Relaxed structures: Rh(111) on Hf-ended SrHfO3(010) (orthorhombic perovskite structure)

The metal film is strained to fit the substrate, and the learned potential PET-MAD placed it. DFT then relaxed the substrate's upper half and the film's two nearest planes, with the rest of the film rigid.

The substrate's slab alone (12 Hf, 36 O and 12 Sr atoms), relaxed in r2SCAN+rVV10:
60
Lattice="5.7537 5.781 0 -11.5074 5.781 0 0 0 25.961" pbc="T T F"
O -0.382 3.041 5.5
O -8.248 5.931 5.5
O -2.494 5.931 5.5
O 3.26 5.931 5.5
O -6.136 8.822 5.5
O -0.382 8.822 5.5
Sr -2.777 2.668 5.641
Sr -5.853 5.559 5.641
Sr -0.099 5.559 5.641
Sr -8.531 8.449 5.641
Sr -2.777 8.449 5.641
Sr -5.853 11.34 5.641
O -4.088 4.096 7.228
O 1.665 4.096 7.228
O -10.296 6.987 7.228
O -4.542 6.987 7.228
O 1.212 6.987 7.228
O -4.088 9.878 7.228
Hf 0.007 2.865 7.483
Hf -8.637 5.756 7.483
Hf -2.884 5.756 7.483
Hf 2.87 5.756 7.483
Hf -5.747 8.646 7.483
Hf 0.007 8.646 7.483
O -1.626 1.633 7.822
O -7.004 4.524 7.822
O -1.251 4.524 7.822
O 4.503 4.524 7.822
O -7.38 7.414 7.822
O -1.626 7.414 7.822
O -5.369 2.862 9.562
O 0.384 2.862 9.562
O -9.018 5.752 9.561
O -3.264 5.752 9.561
O 2.49 5.752 9.561
O -5.369 8.643 9.562
Sr -0.06 0.102 9.686
Sr -2.82 2.993 9.685
Sr 2.934 2.993 9.685
Sr -5.814 5.883 9.686
Sr -0.06 5.884 9.686
Sr -2.82 8.774 9.685
O -1.487 1.512 11.303
O -7.15 4.402 11.305
O -1.396 4.402 11.305
O 4.358 4.402 11.305
O -7.241 7.293 11.303
O -1.487 7.293 11.303
Hf -5.697 2.924 11.493
Hf 0.057 2.924 11.493
Hf -8.693 5.814 11.493
Hf -2.94 5.814 11.493
Hf 2.814 5.814 11.493
Hf -5.697 8.705 11.493
O 1.364 1.398 11.789
O -4.248 4.29 11.788
O 1.505 4.29 11.788
O -4.39 7.179 11.789
O 1.364 7.179 11.789
O -4.248 10.071 11.788

The strained film alone (60 Rh atoms), relaxed in r2SCAN+rVV10:
60
Lattice="5.7537 5.781 0 -11.5074 5.781 0 0 0 25.961" pbc="T T F"
Rh -2.182 1.144 14.122
Rh -0.264 3.071 14.122
Rh -2.95 3.842 14.122
Rh -5.635 4.613 14.122
Rh 1.653 4.998 14.122
Rh -8.32 5.384 14.122
Rh -1.032 5.769 14.122
Rh -11.005 6.155 14.122
Rh -3.717 6.54 14.122
Rh -6.402 7.311 14.122
Rh 0.886 7.696 14.122
Rh -9.087 8.082 14.122
Rh -1.799 8.467 14.122
Rh -4.484 9.238 14.122
Rh -7.169 10.009 14.122
Rh 0.869 1.926 16.23
Rh -1.816 2.697 16.23
Rh -4.502 3.467 16.23
Rh 2.786 3.853 16.23
Rh -7.187 4.238 16.23
Rh 0.101 4.624 16.23
Rh -9.872 5.009 16.23
Rh -2.584 5.394 16.23
Rh 4.704 5.78 16.23
Rh -5.269 6.165 16.23
Rh 2.019 6.551 16.23
Rh -7.954 6.936 16.23
Rh -0.666 7.321 16.23
Rh -3.351 8.092 16.23
Rh -6.036 8.863 16.23
Rh -0.685 1.558 18.322
Rh -3.37 2.329 18.322
Rh -6.055 3.099 18.322
Rh 1.233 3.485 18.322
Rh -1.452 4.256 18.322
Rh -4.137 5.026 18.322
Rh 3.151 5.412 18.322
Rh -6.822 5.797 18.322
Rh 0.466 6.183 18.322
Rh -9.507 6.568 18.322
Rh -2.219 6.953 18.322
Rh -4.904 7.724 18.322
Rh -7.589 8.495 18.322
Rh -2.986 9.651 18.322
Rh -5.671 10.422 18.322
Rh -2.219 1.172 20.509
Rh -0.301 3.1 20.509
Rh -2.986 3.87 20.509
Rh -5.671 4.641 20.509
Rh 1.617 5.026 20.509
Rh -8.356 5.412 20.509
Rh -1.068 5.797 20.509
Rh -11.042 6.183 20.509
Rh -3.753 6.568 20.509
Rh -6.439 7.339 20.509
Rh 0.85 7.724 20.509
Rh -9.124 8.11 20.509
Rh -1.836 8.495 20.509
Rh -4.521 9.266 20.509
Rh -7.206 10.037 20.509
